Relaxed surfaces of Ti3Zn3O (Fd-3m)

Miller indices refer to the conventional cell with roughly a = 11.4 Å. A slab's termination, or an adsorbate's site, needn't be the most stable one. Unless it was free, the lattice is the bulk crystal's, which may come from another functional.

A (511) slab (20 O, 60 Ti and 60 Zn atoms), relaxed in r2SCAN with the first 56 atoms held:
140
Lattice="8.0595 0 0 -4.0297 20.9391 0 0 0 26.2742" pbc="T T F"
Ti 6.045 4.049 11.13
Ti 0.562 18.072 11.31
Ti 3.468 18.072 11.31
Zn 2.015 1.18 11.457
O 0 3.878 11.737
O 4.03 3.878 11.737
Zn -2.015 14.347 11.737
O 2.015 14.347 11.737
Zn 6.045 6.575 12.017
Ti 0.562 10.622 12.164
Ti 3.468 10.622 12.164
Ti 2.015 3.706 12.344
Ti 4.591 2.091 12.712
Ti 7.498 2.091 12.712
Zn -0.657 16.16 12.732
Zn 4.686 16.16 12.732
Zn 0 7.755 12.834
Zn 4.03 7.755 12.834
Zn 6.045 9.188 12.757
Zn -2.015 18.225 12.834
O 2.015 18.225 12.834
Ti 2.015 20.335 12.776
Zn 2.015 6.322 12.911
Ti 2.015 16.114 12.892
Zn -3.373 20.29 12.935
Zn -0.657 20.29 12.935
Ti 0.562 13.419 12.955
Ti 3.468 13.419 12.955
Ti -2.015 11.804 13.324
Ti -0.562 4.888 13.503
Ti 4.591 4.888 13.503
Zn 2.015 8.936 13.65
Zn 2.015 1.163 13.931
O 6.045 1.163 13.931
O 0 11.633 13.931
O 4.03 11.633 13.931
Zn -2.015 14.33 14.211
Ti 0.562 18.377 14.358
Ti 3.468 18.377 14.358
Ti 2.015 11.461 14.537
Zn 0.657 2.976 14.926
Zn 3.373 2.976 14.926
Ti -0.562 9.847 14.906
Ti 4.591 9.847 14.906
Zn 2.015 5.041 15.027
O 6.045 5.041 15.027
Ti 6.045 7.151 14.969
Zn 0 15.51 15.027
Zn 4.03 15.51 15.027
Zn -2.015 16.944 14.95
Ti 4.591 0.235 15.149
Ti 7.498 0.235 15.149
Ti 6.045 2.931 15.086
Zn 0.657 7.106 15.129
Zn 3.373 7.106 15.129
Zn 2.015 14.077 15.104
Zn 2.015 19.246 7.392
Zn 2.015 12.087 7.63
Ti -0.462 16.141 7.922
Ti 4.491 16.141 7.922
Zn 2.015 14.741 8.1
Zn 4.724 0.512 8.172
Zn 7.365 0.512 8.172
Zn -0.697 4.839 8.435
Zn 4.727 4.839 8.435
Ti 0.628 7.32 8.428
Ti 3.402 7.32 8.428
Zn 0.031 13.278 8.391
Zn 3.998 13.278 8.391
Zn 6.045 2.726 8.46
Zn -2.015 11.792 8.467
Ti 2.015 4.739 8.564
Ti -3.473 18.933 8.619
Ti -0.556 18.933 8.619
Ti 2.015 0.646 8.7
O 2.015 2.684 8.652
Ti 2.015 17.197 9.044
Ti 0.554 10.465 9.18
Ti 3.476 10.465 9.18
Zn -2.015 14.425 9.203
Zn 6.045 6.595 9.471
O -0.021 17.098 9.61
O 4.051 17.098 9.61
O 2.015 6.524 9.665
Ti 0.485 2.848 9.932
Ti 3.544 2.848 9.932
Zn 2.015 19.758 9.872
Ti -2.015 16.914 10.219
Zn -0.654 8.424 10.506
Zn 4.683 8.424 10.506
Ti 0.564 15.23 10.469
Ti 3.465 15.23 10.469
Zn 4.044 0.023 10.622
Zn 8.045 0.023 10.622
Zn 6.045 1.435 10.558
Zn -2.015 10.511 10.646
Ti 2.015 12.543 10.629
Ti 2.015 8.364 10.722
O 2.015 10.445 10.653
Zn -0.638 12.569 10.72
Zn 4.668 12.569 10.72
Zn -2.015 19.536 10.729
Ti 0.516 5.664 10.756
Ti 3.514 5.664 10.756
Ti -2.015 19.521 15.483
Ti -0.494 12.67 15.739
Ti 4.524 12.67 15.739
O 6.045 8.992 16.107
Zn 2.015 16.715 16.059
O -0.017 19.349 16.057
O 4.047 19.349 16.057
Zn 2.015 8.839 16.28
Zn 2.015 1.14 16.443
Ti -0.495 5.14 16.564
Ti 4.525 5.14 16.564
Ti 2.015 19.29 16.613
O -2.015 12.835 17.047
Ti -2.015 14.866 17.021
Ti -2.015 10.825 17.135
Ti -0.587 17.562 17.114
Ti 4.616 17.562 17.114
Zn -0.067 2.253 17.213
Zn 4.097 2.253 17.213
Zn 2.015 3.732 17.202
Ti -0.566 8.112 17.235
Ti 4.596 8.112 17.235
Zn 0.668 10.631 17.206
Zn 3.362 10.631 17.206
Zn 2.015 12.679 17.183
Zn 0.73 14.832 17.316
Zn 3.3 14.832 17.316
Zn 6.045 0.786 17.566
Ti 2.015 6.395 17.571
Ti -3.595 20.378 17.714
Ti -0.435 20.378 17.714
Zn 6.045 3.446 18.04
O -2.015 16.61 17.959
O -0.038 6.43 18.161
O 4.068 6.43 18.161
Ti 6.045 6.187 18.542

A (111) slab (8 O, 24 Ti and 24 Zn atoms), relaxed in r2SCAN with the first 18 atoms held:
56
Lattice="8.0595 0 0 -4.0297 6.9797 0 0 0 27.8611" pbc="T T F"
Ti 2.015 1.812 12.649
Zn -0.657 1.947 12.554
Zn 4.686 1.947 12.554
Ti 0.562 4.329 12.649
Ti 3.468 4.329 12.649
Zn 2.015 6.575 12.554
Zn -2.015 5.816 13.09
Zn 0 0 13.931
Zn 4.03 0 13.931
Zn -2.015 3.49 13.931
O 2.015 3.49 13.931
Zn 6.045 1.163 14.771
Ti 0.562 2.651 15.212
Ti 3.468 2.651 15.212
Ti 2.015 5.168 15.212
Zn 2.015 0.405 15.308
Zn -0.657 5.032 15.308
Zn 4.686 5.032 15.308
O -2.015 5.816 7.731
Zn 2.015 3.49 8.197
Zn 4.761 0.422 8.73
Zn 7.329 0.422 8.73
Zn 6.045 2.646 8.73
Ti 2.015 0.46 8.763
Ti -0.609 5.005 8.763
Ti 4.639 5.005 8.763
Ti 0.577 2.66 10.212
Ti 3.453 2.66 10.212
Ti 2.015 5.15 10.212
O 2.015 1.157 10.695
Zn 6.045 1.163 10.691
O -0.005 4.656 10.695
O 4.035 4.656 10.695
Ti -2.015 4.098 10.985
Ti -3.503 6.676 10.985
Ti -0.526 6.676 10.985
Ti 4.58 0.318 16.827
Ti 7.509 0.318 16.827
Ti 6.045 2.854 16.827
O -0.014 2.318 17.207
O 4.044 2.318 17.207
O 2.015 5.833 17.207
Zn -2.015 5.816 17.256
Ti 2.015 1.824 17.561
Ti 0.572 4.323 17.561
Ti 3.457 4.323 17.561
Ti -0.57 1.997 19.18
Ti 4.6 1.997 19.18
Zn -2.015 4.237 19.186
Ti 2.015 6.475 19.18
Zn -3.382 6.606 19.186
Zn -0.647 6.606 19.186
Zn 2.015 3.49 19.722
Zn 2.015 1.231 20.411
Zn 0.059 4.619 20.411
Zn 3.971 4.619 20.411

A (210) slab (20 O, 60 Ti and 60 Zn atoms), relaxed in r2SCAN with the first 54 atoms held:
140
Lattice="11.3978 0 0 -5.6989 12.7431 0 0 0 27.1021" pbc="T T F"
Zn -2.385 10.818 11.247
Ti 1.425 2.267 11.382
O 2.849 3.823 11.455
Zn 8.548 3.823 11.455
Ti 4.274 5.379 11.528
Zn 0 10.195 11.455
O 5.699 10.195 11.455
Ti 9.973 1.201 11.737
Zn 2.385 9.571 11.663
Zn -0.464 4.031 12.078
Ti -2.219 8.283 12.092
Ti 5.068 8.283 12.092
Zn -0.464 12.535 12.106
Ti 4.274 2.622 12.447
Zn 2.385 6.995 12.522
Zn 2.849 0 12.729
O 8.548 0 12.729
Zn 0 6.372 12.729
O 5.699 6.372 12.729
Ti 4.274 11.187 12.656
Ti 7.124 1.556 12.802
Zn -2.385 5.749 12.937
Ti -4.274 10.121 13.011
Zn 0.464 0.208 13.352
Ti 2.219 4.46 13.366
Ti 6.329 4.46 13.366
Zn 0.464 8.713 13.38
Ti 1.425 11.542 13.722
Zn 9.013 3.172 13.796
Ti 7.124 7.364 13.93
Zn 0 2.549 14.004
O 5.699 2.549 14.004
O -2.849 8.92 14.004
Zn 2.849 8.92 14.004
Ti -1.425 10.476 14.077
Zn 2.385 1.926 14.211
Ti 4.274 6.298 14.285
Ti 5.068 0.637 14.641
Ti 9.179 0.637 14.641
Zn 5.235 9.128 14.627
Zn -0.464 4.89 14.655
Ti -1.425 7.719 14.996
Zn -3.314 12.092 15.07
Ti 4.274 3.541 15.205
O 2.849 5.097 15.278
Zn 8.548 5.097 15.278
O 0 11.469 15.278
Zn 5.699 11.469 15.278
Ti 1.425 6.654 15.351
Zn 3.314 10.846 15.486
Ti 7.124 2.475 15.56
Zn 6.163 5.305 15.901
Ti -3.48 9.557 15.915
Ti 0.63 9.557 15.915
Zn -3.385 9.542 7.422
Ti -1.274 5.1 7.531
Zn 8.985 2.338 7.679
O 2.657 2.39 7.726
Zn 5.715 8.946 7.697
Ti 4.143 1.095 7.852
Ti 1.378 3.948 7.909
Zn 3.402 8.188 7.852
O 0.205 8.773 7.973
Zn 6.263 2.706 8.084
Ti 7.22 0.114 8.211
Zn 6.188 11.361 8.153
Ti 0.702 6.964 8.31
Ti 7.891 7.092 8.393
Zn 3.269 5.752 8.559
Ti 1.336 1.269 8.734
Zn -2.894 11.536 8.801
Zn 5.654 5.079 8.86
O 2.802 11.457 8.9
Zn 8.073 4.435 9
O 0.04 5.062 9.027
Ti 1.444 9.855 8.97
Ti 9.931 0.176 9.135
Ti -1.359 8.859 9.103
Zn -0.488 11.685 9.406
Ti 3.528 3.16 9.502
Zn 5.268 7.384 9.537
Ti -0.676 3.135 9.551
Ti 4.245 10.215 9.774
Zn 8.075 1.922 10.012
Ti -1.408 6.099 10.137
O -0.038 1.256 10.223
Zn 5.692 1.309 10.216
Zn 2.872 7.61 10.209
O -2.806 7.655 10.216
Ti 7.142 9.163 10.301
Zn 3.302 0.628 10.411
Ti 1.463 5.039 10.48
Zn 6.166 3.639 10.827
Ti -5.093 12.067 10.788
Ti 2.155 12.129 10.836
Zn 0.472 7.844 10.851
Ti 7.124 6.42 11.158
Zn 0.463 1.074 15.921
Ti 1.455 3.863 16.284
Zn 3.315 8.288 16.304
O 8.559 1.295 16.522
Zn 5.707 7.648 16.532
O -0.013 7.659 16.502
Ti 1.429 12.485 16.468
Zn 2.851 1.297 16.578
Ti 9.989 2.844 16.643
Zn 8.074 7.014 16.724
Ti -1.395 11.399 16.879
Zn 5.246 1.446 17.146
Ti 3.56 5.741 17.204
Ti -0.663 5.779 17.218
Zn 5.185 10.004 17.18
Ti 9.95 0.081 17.581
Zn 8.085 4.485 17.716
Ti -1.454 8.655 17.687
O 0.066 3.84 17.771
Zn 5.663 3.82 17.817
O -2.909 10.167 17.752
Ti -4.245 11.796 17.861
Ti 1.394 7.634 18.006
Zn 2.791 10.126 17.952
Zn 3.261 3.131 18.226
Ti 7.816 1.874 18.364
Ti 0.635 1.857 18.495
Zn 6.185 6.198 18.587
Zn 0.43 10.2 18.662
Ti 7.016 8.954 18.757
Ti 1.44 4.994 18.875
O 2.779 6.548 18.945
Ti 4.217 7.959 18.889
O -5.644 12.732 18.935
Zn 3.284 0.636 19.016
Zn -2.824 6.641 19.135
Zn -0.016 12.562 19.123
Ti -1.235 3.957 19.274
Zn 2.376 12.092 19.333
Ti -2.222 10.76 19.505
Ti 5.108 10.992 19.557
Zn 5.289 2.175 19.653
Zn -0.519 6.689 19.701

A (100) slab (8 O, 24 Ti and 24 Zn atoms), relaxed in r2SCAN with the first 21 atoms held:
56
Lattice="8.0595 0 0 0 8.0595 0 0 0 25.3035" pbc="T T F"
O 2.015 2.015 10.83
Zn 6.045 2.015 10.83
O 2.015 6.045 10.83
Zn 6.045 6.045 10.83
Zn 4.686 0 11.294
Zn 7.403 0 11.294
Ti 2.015 0 11.46
Ti 0.562 2.577 12.255
Ti 3.468 2.577 12.255
Ti 0.562 5.483 12.255
Ti 3.468 5.483 12.255
Ti 6.045 4.03 13.049
Zn 6.045 1.358 13.215
Zn 6.045 6.701 13.215
Zn 0 0 13.679
Zn 4.03 0 13.679
O 0 4.03 13.679
O 4.03 4.03 13.679
Zn 2.015 1.358 14.144
Zn 2.015 6.701 14.144
Ti 2.015 4.03 14.31
Zn 2.015 2.741 7.497
Zn 2.015 5.319 7.497
Ti 2.015 0 7.637
Zn 0.023 4.03 8.002
Zn 4.007 4.03 8.002
O 0.05 0 8.177
O 3.98 0 8.177
Zn 6.045 2.695 8.423
Zn 6.045 5.365 8.423
Ti 6.045 0 8.695
Ti 0.516 1.525 9.379
Ti 3.514 1.525 9.379
Ti 0.516 6.534 9.379
Ti 3.514 6.534 9.379
Ti 2.015 4.03 10.293
Zn 4.682 4.03 10.397
Zn 7.407 4.03 10.397
Ti 4.526 2.568 15.122
Ti 7.563 2.568 15.122
Ti 4.526 5.492 15.122
Ti 7.563 5.492 15.122
Ti 6.045 0 15.78
Zn 0.699 0 16.115
Zn 3.331 0 16.115
O 6.045 2.001 16.378
O 6.045 6.058 16.378
Zn 2.015 2.118 16.591
Zn 2.015 5.942 16.591
Ti 6.045 4.03 16.995
Zn 0.629 4.03 17.286
Zn 3.401 4.03 17.286
Ti 4.686 1.543 17.811
Ti 7.404 1.543 17.811
Ti 4.686 6.516 17.811
Ti 7.404 6.516 17.811
